Relaxed point defects in PbCu2O2 (C2/c)

Each is one defect in a periodic cell, named by the atoms that it adds and removes. Nearby atoms may have rearranged, and its site needn't be the most stable one. Unless it was free, the lattice is the bulk crystal's, which may come from another functional.

O in place of one Pb atom (Cu24O25Pb11, charge -3, atomic moments summing to 1 μB), relaxed in r2SCAN:
60
Lattice="-8.1064 4.1746 4.4672 -4.0816 8.3492 -4.4142 -4.0816 -8.3492 -4.4142" pbc="T T T"
Cu -8.157 -1.972 -6.602
O -5.621 -5.479 -5.77
Pb -7.376 1.093 -5.723
O -5.52 2.481 -5.701
O -8.735 2.788 -5.204
Cu -6.32 -2.136 -4.58
Cu -6.117 6.323 -4.402
Cu -10.186 2.077 -4.326
Cu -8.096 4.204 -4.255
O -7.828 -2.673 -3.606
O -11.676 1.411 -3.472
O -3.586 1.405 -3.523
O -15.418 5.591 -3.497
O -7.542 5.738 -3.385
O -5.1 -3.073 -3.298
Pb -5.142 3.016 -3.317
Pb -13.053 3.199 -3.337
Pb -9.218 -0.945 -3.171
Pb -9.287 7.251 -3.214
O -10.79 -2.604 -3.078
O -14.821 1.669 -3.147
O -10.636 5.447 -3.064
O -6.688 1.415 -3.043
Cu -2.156 4.306 -2.293
Cu -12.141 6.047 -2.173
Cu -6.218 8.356 -2.175
Cu -6.044 -0.01 -2.058
Cu -8.196 1.939 -2.103
Cu -10.129 3.945 -2.117
Cu -14.035 8.207 -2.135
Cu -3.868 -2.177 -2.02
Pb -6.695 -3.379 -1.582
O -9.724 11.045 -1.283
O -5.582 6.887 -1.245
O -5.359 -1.459 -1.131
O -9.691 2.438 -1.143
O -8.461 -1.59 -1.02
O -4.606 2.561 -0.954
O -12.908 2.708 -1.014
Pb -7.047 5.181 -1.047
Pb -11.23 9.382 -1.018
Pb -2.822 1.095 -0.944
O -8.682 6.73 -0.83
Pb -11.631 0.768 -0.56
Cu -12.265 4.139 -0.051
Cu -4.196 4.128 -0.073
Cu -12.086 -4.134 -0.011
Cu -9.89 -2.159 -0.016
Cu -8.033 -0.098 -0.024
Cu -6.053 1.967 0.027
Cu -10.188 6.144 0.052
Cu -8.176 8.275 0.053
O -7.543 1.41 0.964
Pb -9.078 3.096 1.037
O -2.775 1.411 1.288
O -10.483 1.424 1.477
Cu -4.191 2.084 2.185
Cu -8.199 6.383 2.21
Cu -6.161 4.235 2.252
O -8.668 2.715 3.528

Cu in place of one O atom (Cu25O23Pb12, charge +1), loosely relaxed in r2SCAN:
60
Lattice="-8.1064 4.1746 4.4672 -4.0816 8.3492 -4.4142 -4.0816 -8.3492 -4.4142" pbc="T T T"
Cu -10.146 -0.008 -6.636
Cu -12.14 2.077 -6.572
Cu -6.162 4.179 -6.549
O -5.665 2.545 -5.791
O -8.748 2.742 -5.27
Pb -7.418 0.9 -5.069
Cu -8.121 4.279 -4.451
Cu -6.169 -2.104 -4.392
Cu -4.138 -0.002 -4.406
Cu -12.225 -0.01 -4.335
Cu -10.221 2.121 -4.345
Cu -6.032 6.458 -4.349
O -7.65 -2.689 -3.462
O -3.558 1.505 -3.503
O -7.557 5.788 -3.532
Pb -4.937 -5.299 -3.359
O -11.662 1.48 -3.395
Pb -9.267 -1.08 -3.301
Pb -5.057 3.181 -3.259
Pb -9.188 7.392 -3.279
Pb -13.202 3.184 -3.236
O -6.596 -6.845 -3.133
O -14.76 1.55 -3.053
O -10.682 5.7 -3.071
O -6.666 1.567 -3.008
Cu -14.64 5.925 -2.908
Cu -4.088 -2.097 -2.171
Cu -4.075 6.253 -2.186
Cu -6.121 0.035 -2.108
Cu -8.155 2.124 -2.058
Cu -10.179 4.197 -2.126
Cu -12.164 6.227 -2.118
O -1.535 2.642 -1.345
O -5.579 6.819 -1.286
O -5.555 -1.493 -1.243
O -9.673 2.691 -1.183
Pb -7.18 5.182 -1.19
O -9.557 10.976 -1.233
Pb -7.093 -3.148 -1.079
Pb -3.095 1.007 -1.09
Pb -11.202 1.029 -1.024
Pb -11.239 9.463 -0.997
O -8.579 -1.446 -0.926
O -4.657 2.673 -0.933
O -8.693 6.863 -0.891
O -12.793 2.66 -0.847
Cu -10.302 -2.199 -0.726
Cu -11.865 -3.848 0.038
Cu -8.105 0.063 0.02
Cu -6.134 2.125 0.045
Cu -4.089 4.154 0.018
Cu -10.186 6.279 0.027
O -7.614 1.563 0.998
Pb -9.185 3.201 1.199
O -6.717 5.543 1.25
O -10.693 1.511 1.401
Cu -6.065 4.068 2.176
Cu -8.184 6.187 2.185
Cu -10.146 8.358 2.234
O -8.553 2.922 3.666

Cu in place of one O atom (Cu25O23Pb12, charge -1), loosely relaxed in r2SCAN:
60
Lattice="-8.1064 4.1746 4.4672 -4.0816 8.3492 -4.4142 -4.0816 -8.3492 -4.4142" pbc="T T T"
Cu -6.159 -4.117 -6.639
Cu -12.096 2.093 -6.596
O -5.491 2.709 -5.808
O -13.592 2.652 -5.665
O -8.724 2.687 -5.351
Pb -7.64 0.554 -5.005
Cu -4.168 0.068 -4.458
Cu -8.12 4.233 -4.534
Cu -6.229 -2.037 -4.384
Cu -10.186 2.08 -4.385
Cu -6.023 6.467 -4.393
Cu -12.19 -0.032 -4.325
Cu -15.964 4.433 -4.106
O -7.558 5.757 -3.623
O -3.552 1.547 -3.54
Pb -4.82 -5.301 -3.382
O -7.695 -2.649 -3.433
O -11.617 1.457 -3.39
Pb -5.12 3.19 -3.42
Pb -13.186 3.276 -3.253
Pb -9.153 7.361 -3.288
O -6.561 -6.833 -3.176
O -14.756 1.595 -3.068
O -6.656 1.576 -3.053
O -10.606 5.646 -3.099
Pb -9.412 -1.079 -3.041
Cu -14.621 5.742 -2.606
Cu -6.063 8.344 -2.257
Cu -4.087 -2.053 -2.193
Cu -10.127 4.138 -2.161
Cu -12.073 6.264 -2.17
Cu -4.093 6.299 -2.217
Cu -6.118 0.075 -2.105
Cu -8.169 2.087 -2.11
O -5.555 -1.461 -1.258
O -1.592 2.693 -1.345
O -5.6 6.836 -1.287
O -9.672 2.63 -1.198
Pb -7.116 5.165 -1.196
Pb -7.048 -3.192 -1.122
Pb -3.11 1.068 -1.119
Pb -11.311 1.048 -1
O -4.656 2.721 -0.95
Pb -11.2 9.491 -0.996
O -12.873 2.742 -0.876
O -8.652 6.847 -0.907
O -8.569 -1.575 -0.752
Cu -10.426 -2.128 -0.474
Cu -6.118 2.127 0.014
Cu -4.102 4.203 0.01
Cu -10.161 6.291 0.003
Cu -8.101 -0.012 0.107
O -7.591 1.558 0.974
Pb -9.145 3.23 1.16
O -6.874 5.41 1.185
O -10.688 1.576 1.379
Cu -10.1 0.067 2.247
Cu -6.093 4.067 2.177
Cu -8.237 6.18 2.213
O -8.524 2.958 3.667

Cu in place of one Pb atom (Cu25O24Pb11, charge -1), loosely relaxed in r2SCAN:
60
Lattice="-8.1064 4.1746 4.4672 -4.0816 8.3492 -4.4142 -4.0816 -8.3492 -4.4142" pbc="T T T"
Cu -8.094 -0.111 -8.75
O -7.396 1.345 -7.805
Cu -6.236 -4.034 -6.596
Cu -8.202 -1.978 -6.639
Cu -10.217 0.058 -6.629
Cu -6.127 4.121 -6.616
O -5.576 2.625 -5.677
Pb -7.27 1.09 -5.469
O -8.714 2.75 -5.239
Cu -6.136 -2.114 -4.413
Cu -4.127 -0.022 -4.423
Cu -10.2 2.107 -4.382
Cu -6.108 6.272 -4.406
Cu -8.133 4.218 -4.332
Cu -4.677 -6.03 -4.227
O -7.615 -2.666 -3.467
O -11.664 1.46 -3.452
O -3.579 1.494 -3.515
O -7.587 5.741 -3.44
Pb -9.169 -1.007 -3.251
Pb -13.149 3.191 -3.263
Pb -5.1 3.162 -3.324
Pb -9.202 7.335 -3.271
O -6.622 -6.82 -3.209
O -10.773 -2.627 -3.079
O -14.815 1.633 -3.104
O -10.711 5.637 -3.089
O -6.641 1.528 -3.027
Cu -8.062 -6.229 -2.232
Cu -10.168 -4.143 -2.193
Cu -4.058 -2.14 -2.19
Cu -12.201 6.227 -2.16
Cu -6.085 -0.001 -2.148
Cu -8.151 2.078 -2.116
Cu -10.175 4.138 -2.138
O -5.528 -1.534 -1.266
O -1.625 2.768 -1.343
O -5.598 6.904 -1.252
O -9.566 11.047 -1.292
Pb -7.033 -3.242 -1.152
O -9.659 2.625 -1.202
Pb -7.095 5.215 -1.077
Pb -11.117 9.383 -1.072
Pb -11.227 0.939 -0.999
Pb -3.112 1.033 -1.021
O -8.597 -1.536 -0.915
O -12.756 2.629 -0.871
O -4.654 2.694 -0.919
O -8.708 6.816 -0.897
Cu -8.099 -0.025 0.032
Cu -6.123 2.104 0.025
Cu -4.078 4.183 0.014
Cu -10.195 6.222 0.025
Cu -8.164 8.326 0.027
Cu -10.02 -2.144 0.088
O -7.592 1.498 0.966
Pb -9.171 3.135 1.164
O -10.695 1.456 1.336
Cu -8.234 6.35 2.155
O -8.642 2.633 3.53

Pb in place of one O atom (Cu24O23Pb13, charge +2), loosely relaxed in r2SCAN:
60
Lattice="-8.1064 4.1746 4.4672 -4.0816 8.3492 -4.4142 -4.0816 -8.3492 -4.4142" pbc="T T T"
Cu -8.131 -2.123 -6.59
Cu -10.12 0.034 -6.628
O -5.504 -5.685 -5.667
O -13.648 2.714 -5.679
O -5.577 2.777 -5.592
O -8.733 2.56 -5.392
Pb -7.005 1.065 -5.321
Cu -10.242 2.027 -4.471
Cu -6.447 5.724 -4.491
Cu -8.062 -4.133 -4.367
Cu -6.114 -2.052 -4.41
Cu -4.094 -0.001 -4.411
Cu -8.381 4.01 -4.306
Cu -4.833 7.457 -4.178
O -7.589 -2.601 -3.46
O -11.704 1.515 -3.487
O -3.512 1.479 -3.461
O -7.852 5.496 -3.352
Pb -9.141 -0.948 -3.324
Pb -13.223 3.134 -3.258
Pb -9.144 7.327 -3.259
Pb -5.187 -4.939 -3.174
Pb -4.981 3.2 -3.22
O -6.568 -6.787 -3.114
O -10.685 -2.637 -3.097
O -14.775 1.47 -3.09
O -6.642 1.56 -3.098
O -10.796 5.763 -3.04
Cu -8.057 -6.188 -2.196
Cu -10.097 -4.17 -2.243
Cu -2.127 -4.119 -2.162
Cu -4.101 -2.066 -2.232
Cu -14.182 -0.02 -2.152
Cu -6.061 0.053 -2.156
Cu -8.136 2.161 -2.168
Cu -10.227 4.247 -2.114
Cu -12.252 6.362 -2.105
O -5.552 6.84 -1.303
O -5.506 -1.457 -1.228
O -9.608 2.741 -1.212
Pb -11.145 1.057 -1.103
Pb -7.089 5.148 -1.071
Pb -11.032 9.25 -1.144
Pb -7.143 -3.028 -0.998
O -8.469 -1.234 -0.997
Pb -2.998 0.988 -1.037
O -13.054 10.252 -1.037
O -12.749 2.68 -0.899
O -4.474 2.701 -0.88
O -8.64 6.791 -0.838
Cu -7.868 0.278 -0.134
Pb -11.491 -3.093 -0.008
Cu -5.964 2.231 0.072
Cu -10.129 6.213 0.078
Cu -8.134 8.307 0.08
Cu -9.821 -1.262 0.34
O -7.445 1.671 0.993
O -10.796 1.482 1.239
Pb -9.187 3.106 1.23
Cu -8.161 6.362 2.071

Pb in place of one O atom (Cu24O23Pb13, charge +4), loosely relaxed in r2SCAN:
60
Lattice="-8.1064 4.1746 4.4672 -4.0816 8.3492 -4.4142 -4.0816 -8.3492 -4.4142" pbc="T T T"
Cu -8.105 -2.097 -6.561
Cu -10.18 0.075 -6.53
Cu -6.269 4.19 -6.547
O -5.483 -5.703 -5.654
O -5.62 2.728 -5.646
O -8.743 2.583 -5.425
Pb -7.071 1.025 -5.317
Cu -6.379 5.83 -4.539
Cu -8.087 -4.153 -4.398
Cu -6.1 -2.098 -4.398
Cu -4.076 -0.02 -4.405
Cu -10.209 2.021 -4.449
Cu -8.327 4.052 -4.384
Cu -4.888 7.635 -3.986
O -7.589 -2.652 -3.463
O -11.663 1.485 -3.456
O -3.518 1.479 -3.473
O -7.801 5.534 -3.434
Pb -9.151 -0.99 -3.339
Pb -5.367 -4.969 -3.227
Pb -13.18 3.12 -3.199
Pb -4.996 3.198 -3.235
Pb -9.17 7.329 -3.249
O -6.682 -6.833 -3.102
O -10.702 -2.684 -3.124
O -6.651 1.545 -3.121
O -14.756 1.477 -3.048
O -10.777 5.717 -3.017
Cu -4.114 -2.066 -2.246
Cu -6.087 0.037 -2.187
Cu -8.147 2.121 -2.19
Cu -14.171 -0.02 -2.121
Cu -10.205 4.185 -2.128
Cu -12.248 6.3 -2.091
O -5.553 6.855 -1.313
O -5.52 -1.452 -1.244
O -9.622 2.671 -1.228
O -9.628 11.061 -1.217
Pb -11.156 1.001 -1.082
Pb -3.025 0.969 -1.093
Pb -7.115 5.154 -1.131
Pb -11.103 9.294 -1.088
Pb -7.115 -3.055 -0.978
O -8.437 -1.228 -0.997
O -12.723 2.646 -0.862
O -4.49 2.687 -0.919
O -8.651 6.807 -0.852
O -12.972 10.594 -0.943
Cu -7.788 0.309 -0.189
Pb -11.279 -3.072 -0.128
Cu -5.962 2.238 0.077
Cu -10.136 6.227 0.07
Cu -8.126 8.311 0.072
Cu -9.608 -1.179 0.441
O -7.447 1.682 0.996
Pb -9.189 3.141 1.169
O -10.778 1.447 1.291
Cu -8.173 6.345 2.042
Cu -6.023 4.135 2.141
Cu -4.084 2.121 2.232

Pb in place of one O atom (Cu24O23Pb13, charge -2), loosely relaxed in r2SCAN:
60
Lattice="-8.1064 4.1746 4.4672 -4.0816 8.3492 -4.4142 -4.0816 -8.3492 -4.4142" pbc="T T T"
Cu -6.251 -4.003 -6.659
O -5.529 2.561 -5.563
O -13.797 2.853 -5.618
Pb -7.132 0.831 -5.351
O -8.774 2.511 -5.263
Cu -6.383 5.709 -4.496
Cu -8.107 -4.074 -4.409
Cu -6.126 -2.038 -4.423
Cu -4.089 -0.054 -4.367
Cu -10.294 1.968 -4.416
Cu -4.845 7.654 -4.326
Cu -8.345 3.942 -4.195
O -7.654 -2.544 -3.5
O -11.767 1.408 -3.495
O -3.527 1.457 -3.458
Pb -9.128 -0.828 -3.367
Pb -5.012 3.177 -3.307
Pb -13.137 3.296 -3.33
O -7.769 5.463 -3.333
Pb -9.114 7.272 -3.304
O -14.824 1.674 -3.151
Pb -5.234 -5.058 -3.123
O -10.797 -2.46 -3.098
O -10.716 5.706 -3.077
O -6.527 1.608 -2.917
Cu -3.953 -2.275 -2.251
Cu -4.133 6.364 -2.257
Cu -14.182 8.101 -2.267
Cu -8.28 -6.122 -2.167
Cu -5.902 0.009 -2.154
Cu -6.2 8.372 -2.214
Cu -10.27 -3.96 -2.113
Cu -8.065 2.161 -2.075
Cu -10.196 4.18 -2.132
Cu -12.206 6.246 -2.147
O -5.322 -1.551 -1.283
O -1.641 2.869 -1.315
O -5.623 6.862 -1.297
Pb -7.042 -3.115 -1.177
O -8.066 -1.042 -1.171
O -9.615 2.669 -1.206
Pb -11.185 0.965 -1.131
Pb -11.014 9.31 -1.068
Pb -2.976 1.082 -1.027
O -13.025 10.329 -1.033
O -12.719 2.639 -0.874
O -4.517 2.752 -0.901
Pb -7.076 5.152 -0.937
O -8.701 6.738 -0.91
Cu -9.478 -1.584 -0.069
Cu -7.712 0.343 -0.055
Cu -10.159 6.153 0.048
Cu -8.223 8.255 0.023
Cu -5.95 2.299 0.139
Pb -11.467 -2.918 0.477
O -7.423 1.743 1.085
O -10.665 1.271 1.2
Pb -9.244 3.072 1.271
O -2.754 1.553 1.357
Cu -8.275 6.484 2.165

Pb in place of one O atom (Cu24O23Pb13, charge +3, atomic moments summing to 0.9 μB), loosely relaxed in r2SCAN:
60
Lattice="-8.1064 4.1746 4.4672 -4.0816 8.3492 -4.4142 -4.0816 -8.3492 -4.4142" pbc="T T T"
Cu -8.116 -2.121 -6.576
Cu -10.116 0.054 -6.591
O -5.487 -5.693 -5.66
O -5.59 2.795 -5.615
O -8.742 2.561 -5.412
Pb -7.015 1.067 -5.321
Cu -10.234 2.013 -4.472
Cu -6.447 5.737 -4.511
Cu -8.068 -4.146 -4.373
Cu -6.102 -2.063 -4.405
Cu -8.389 4.008 -4.321
Cu -4.882 7.487 -4.102
O -7.579 -2.626 -3.461
O -11.688 1.504 -3.472
O -3.512 1.49 -3.462
O -7.852 5.494 -3.376
Pb -9.128 -0.963 -3.324
Pb -9.152 7.324 -3.253
Pb -5.262 -4.943 -3.196
Pb -13.206 3.128 -3.239
Pb -4.984 3.207 -3.215
O -6.604 -6.808 -3.108
O -10.682 -2.65 -3.105
O -14.763 1.472 -3.072
O -6.642 1.562 -3.107
O -10.796 5.749 -3.03
Cu -4.115 -2.044 -2.25
Cu -8.09 -6.208 -2.181
Cu -2.137 -4.108 -2.168
Cu -6.077 0.059 -2.157
Cu -8.138 2.152 -2.178
Cu -14.167 -0.016 -2.134
Cu -10.221 4.229 -2.116
Cu -12.259 6.357 -2.109
O -5.542 6.848 -1.306
O -5.516 -1.446 -1.232
O -9.61 2.721 -1.216
O -9.588 11.061 -1.25
Pb -11.15 1.044 -1.101
Pb -3.004 0.978 -1.058
Pb -7.091 5.15 -1.089
Pb -11.049 9.26 -1.119
Pb -7.125 -3.041 -0.988
O -8.461 -1.247 -0.995
O -13.047 10.347 -1.007
O -12.735 2.682 -0.886
O -4.48 2.689 -0.885
O -8.638 6.798 -0.839
Pb -11.427 -3.113 -0.074
Cu -7.851 0.273 -0.145
Cu -12.183 4.185 0.05
Cu -5.966 2.221 0.077
Cu -10.13 6.221 0.074
Cu -8.127 8.308 0.08
Cu -9.762 -1.238 0.364
O -7.45 1.662 0.996
Pb -9.179 3.125 1.197
O -10.797 1.487 1.25
Cu -8.165 6.36 2.044
Cu -6.012 4.169 2.169

Pb in place of one O atom (Cu24O23Pb13, charge +1, atomic moments summing to 0.7 μB), loosely relaxed in r2SCAN:
60
Lattice="-8.1064 4.1746 4.4672 -4.0816 8.3492 -4.4142 -4.0816 -8.3492 -4.4142" pbc="T T T"
Cu -10.165 0.013 -6.627
Cu -6.196 4.204 -6.575
O -5.581 2.751 -5.584
Pb -7.033 1.063 -5.314
O -8.746 2.566 -5.318
Cu -6.428 5.763 -4.491
Cu -8.06 -4.118 -4.372
Cu -6.12 -2.047 -4.421
Cu -4.097 -0.024 -4.408
Cu -10.255 2.007 -4.431
Cu -8.375 4.024 -4.252
Cu -4.805 7.54 -4.187
O -7.607 -2.573 -3.481
O -11.73 1.482 -3.477
O -3.527 1.462 -3.463
Pb -9.156 -0.936 -3.347
Pb -13.223 3.143 -3.268
O -7.83 5.526 -3.347
Pb -9.175 7.311 -3.263
Pb -5.14 -5.049 -3.159
Pb -4.977 3.194 -3.221
O -6.66 -6.802 -3.081
O -10.69 -2.614 -3.121
O -14.793 1.492 -3.119
O -6.634 1.559 -3.085
O -10.808 5.737 -3.053
Cu -8.143 -6.223 -2.17
Cu -4.091 -2.105 -2.239
Cu -6.031 0.046 -2.162
Cu -8.125 2.168 -2.154
Cu -4.063 6.232 -2.194
Cu -10.241 4.232 -2.111
Cu -12.266 6.34 -2.117
O -1.453 2.692 -1.301
O -5.569 6.823 -1.31
O -5.484 -1.473 -1.239
O -9.613 2.728 -1.207
O -9.627 11.051 -1.243
Pb -7.134 -3.045 -1.067
O -8.377 -1.182 -1.074
Pb -11.147 1.034 -1.087
Pb -7.098 5.144 -1.055
Pb -11.06 9.25 -1.137
Pb -2.968 1.001 -1.012
O -13.04 10.311 -1.031
O -12.741 2.658 -0.896
O -4.462 2.71 -0.885
O -8.664 6.774 -0.855
Cu -7.8 0.308 -0.163
Pb -11.416 -3.025 0.076
Cu -5.947 2.246 0.082
Cu -10.146 6.2 0.075
Cu -8.161 8.287 0.068
Cu -9.68 -1.237 0.324
O -7.439 1.69 0.995
O -10.772 1.465 1.241
Pb -9.189 3.116 1.238
Cu -8.148 6.367 2.099
Cu -6.029 4.186 2.163
Cu -10.121 8.347 2.215

Pb in place of one O atom (Cu24O23Pb13, charge -1, atomic moments summing to 0.7 μB), loosely relaxed in r2SCAN:
60
Lattice="-8.1064 4.1746 4.4672 -4.0816 8.3492 -4.4142 -4.0816 -8.3492 -4.4142" pbc="T T T"
O -5.527 2.615 -5.569
O -13.774 2.815 -5.617
Pb -7.069 0.932 -5.344
O -8.734 2.526 -5.284
Cu -6.378 5.747 -4.5
Cu -8.088 -4.083 -4.441
Cu -6.133 -2.048 -4.434
Cu -4.096 -0.059 -4.379
Cu -10.259 1.996 -4.422
Cu -8.33 3.971 -4.22
Cu -4.803 7.65 -4.245
O -7.66 -2.543 -3.526
O -11.741 1.453 -3.496
O -3.536 1.45 -3.467
Pb -9.178 -0.884 -3.373
Pb -4.998 3.179 -3.268
Pb -13.172 3.26 -3.299
O -7.771 5.489 -3.341
Pb -9.141 7.282 -3.297
O -14.817 1.633 -3.152
Pb -5.261 -5.044 -3.133
O -10.762 -2.515 -3.091
O -10.729 5.689 -3.074
O -6.583 1.555 -3.022
Cu -2.146 4.3 -2.264
Cu -3.997 -2.237 -2.238
Cu -12.3 -1.917 -2.226
Cu -5.959 0.001 -2.165
Cu -4.115 6.308 -2.234
Cu -14.224 8.171 -2.215
Cu -6.177 8.36 -2.209
Cu -10.218 -4.016 -2.131
Cu -8.089 2.14 -2.115
Cu -10.198 4.176 -2.124
Cu -12.197 6.251 -2.124
O -5.377 -1.538 -1.268
O -1.612 2.815 -1.345
O -5.62 6.831 -1.308
Pb -7.085 -3.099 -1.169
O -8.159 -1.051 -1.183
O -9.608 2.669 -1.202
Pb -11.168 0.968 -1.104
Pb -11.031 9.31 -1.091
Pb -2.988 1.052 -1.025
Pb -7.108 5.145 -0.989
O -13.008 10.378 -1.02
O -12.718 2.621 -0.871
O -4.515 2.732 -0.91
O -8.692 6.764 -0.884
Cu -7.744 0.364 -0.109
Cu -8.191 8.283 0.038
Cu -9.412 -1.529 0.143
Cu -5.957 2.289 0.124
Cu -10.16 6.167 0.052
Pb -11.465 -2.862 0.415
O -7.439 1.74 1.06
O -10.695 1.321 1.224
Pb -9.239 3.093 1.262
O -2.728 1.535 1.353
Cu -4.179 2.185 2.248

Pb in place of one Cu atom (Cu23O24Pb13, charge +1), loosely relaxed in r2SCAN:
60
Lattice="-8.1064 4.1746 4.4672 -4.0816 8.3492 -4.4142 -4.0816 -8.3492 -4.4142" pbc="T T T"
Pb -8.145 -0.042 -8.763
Cu -8.122 -2.121 -6.583
Cu -10.21 0.002 -6.558
O -5.505 2.731 -5.623
Pb -7.09 1.122 -5.478
O -8.76 2.667 -5.292
Cu -6.251 5.988 -4.543
Cu -8.117 -4.128 -4.406
Cu -6.131 -2.044 -4.423
Cu -4.087 0.003 -4.411
Cu -10.231 2.054 -4.387
Cu -8.241 4.129 -4.308
O -7.607 -2.618 -3.481
O -11.7 1.458 -3.461
O -3.533 1.506 -3.471
O -7.657 5.634 -3.415
O -3.395 -6.34 -3.289
Pb -9.165 -0.984 -3.292
Pb -5.062 3.197 -3.304
Pb -9.156 7.312 -3.305
Pb -5.189 -5.036 -3.197
Pb -13.161 3.123 -3.233
O -6.634 -6.856 -3.099
O -10.714 -2.662 -3.072
O -14.778 1.491 -3.098
O -6.628 1.558 -3.1
O -10.728 5.669 -3.092
Cu -2.044 -4.166 -2.211
Cu -4.093 -2.094 -2.226
Cu -6.082 0.025 -2.207
Cu -8.137 2.084 -2.179
Cu -10.198 4.141 -2.174
Cu -8.139 10.423 -2.177
Cu -12.183 6.275 -2.138
O -5.554 -1.496 -1.275
O -9.648 2.616 -1.267
O -5.549 6.821 -1.284
O -9.644 11.012 -1.259
O -1.475 2.66 -1.248
Pb -11.107 9.215 -1.181
Pb -7.128 -3.139 -1.061
Pb -3.09 1.04 -1.121
Pb -7.117 5.154 -1.062
Pb -11.207 0.967 -1.044
O -8.614 -1.452 -0.945
O -12.737 2.672 -0.886
O -4.56 2.705 -0.896
O -8.67 6.797 -0.887
Cu -8.031 0.053 -0.051
Cu -6.034 2.117 0.028
Cu -8.151 8.302 0.038
Cu -10.144 6.223 0.06
Cu -10.043 -1.797 0.154
O -7.516 1.521 0.93
Pb -9.171 3.095 1.116
O -10.76 1.471 1.263
Cu -6.059 4.16 2.203
Cu -8.124 6.249 2.263
Cu -10.136 8.333 2.259
O -8.809 2.22 3.333
